Relaxed structures: P63/mmc Re(10-10) on I4/mcm FeSn2(110)

4 cells of Re(10-10) on 1 of FeSn2(110), with [1-21-3] along [001]; the film is strained by +3.4% and −3.0% in the plane and +0.2% along its normal. The learned potential PET-MAD placed the film on the substrate, for up to three pairs of terminations. DFT then relaxed up to 6 Å on each side of the interface, with the rest of the substrate held and the rest of the film rigid, and the same atoms of each slab alone.

The slab of I4/mcm FeSn2(110) alone (12 Fe and 24 Sn atoms), relaxed in r2SCAN+rVV10:
36
Lattice="5.2975 0 0 0 9.2697 0 0 0 25.6" pbc="T T F"
Sn 2.649 0.824 6.595
Sn 2.649 3.811 6.595
Sn 0 5.458 6.595
Sn 0 8.446 6.595
Sn 0 2.317 8.088
Sn 2.649 6.952 8.088
Fe 1.324 0 8.912
Fe 3.973 0 8.912
Fe 1.324 4.635 8.912
Fe 3.973 4.635 8.912
Sn 2.649 2.317 9.736
Sn 0 6.952 9.736
Sn 0 0.824 11.23
Sn 0 3.811 11.23
Sn 2.649 5.458 11.23
Sn 2.649 8.446 11.23
Sn 2.649 2.317 12.723
Sn 0 6.952 12.723
Fe 1.324 0 13.547
Fe 3.973 0 13.547
Fe 1.324 4.635 13.547
Fe 3.973 4.635 13.547
Sn 0 2.317 14.484
Sn 2.649 6.953 14.484
Sn 2.649 0.848 15.845
Sn 2.649 3.788 15.846
Sn 0 5.483 15.845
Sn 0 8.423 15.846
Sn 0 2.317 17.64
Sn 2.649 6.952 17.64
Fe 1.326 0 18.074
Fe 3.972 0 18.074
Fe 1.322 4.635 18.074
Fe 3.976 4.635 18.074
Sn 2.649 2.321 19.068
Sn 0 6.953 19.069

The strained slab of P63/mmc Re(10-10) alone (40 Re atoms), relaxed in r2SCAN+rVV10:
40
Lattice="5.2975 0 0 0 9.2697 0 0 0 24" pbc="T T F"
Re 4.631 1.156 6.94
Re 0.658 3.473 6.94
Re 1.982 5.791 6.94
Re 3.307 8.108 6.94
Re 1.985 1.16 7.604
Re 3.309 3.478 7.604
Re 4.633 5.795 7.604
Re 0.66 8.113 7.604
Re 3.97 0 9.186
Re 5.296 2.317 9.186
Re 1.322 4.635 9.186
Re 2.647 6.952 9.186
Re 1.322 0 9.991
Re 2.646 2.318 9.989
Re 3.97 4.635 9.991
Re 5.295 6.952 9.989
Re 4.632 1.159 11.595
Re 0.662 3.474 11.595
Re 1.983 5.793 11.595
Re 3.311 8.109 11.595
Re 1.986 1.156 12.393
Re 3.31 3.474 12.393
Re 4.634 5.791 12.393
Re 0.661 8.109 12.393
Re 3.968 0.002 13.997
Re 5.293 2.319 13.997
Re 1.319 4.636 13.997
Re 2.644 6.954 13.997
Re 1.324 0 14.797
Re 2.648 2.317 14.797
Re 3.973 4.635 14.797
Re 0 6.952 14.797
Re 4.634 1.163 16.39
Re 0.661 3.48 16.39
Re 1.986 5.798 16.39
Re 3.31 8.115 16.39
Re 1.979 1.158 17.036
Re 3.304 3.475 17.036
Re 4.628 5.793 17.036
Re 0.655 8.11 17.036
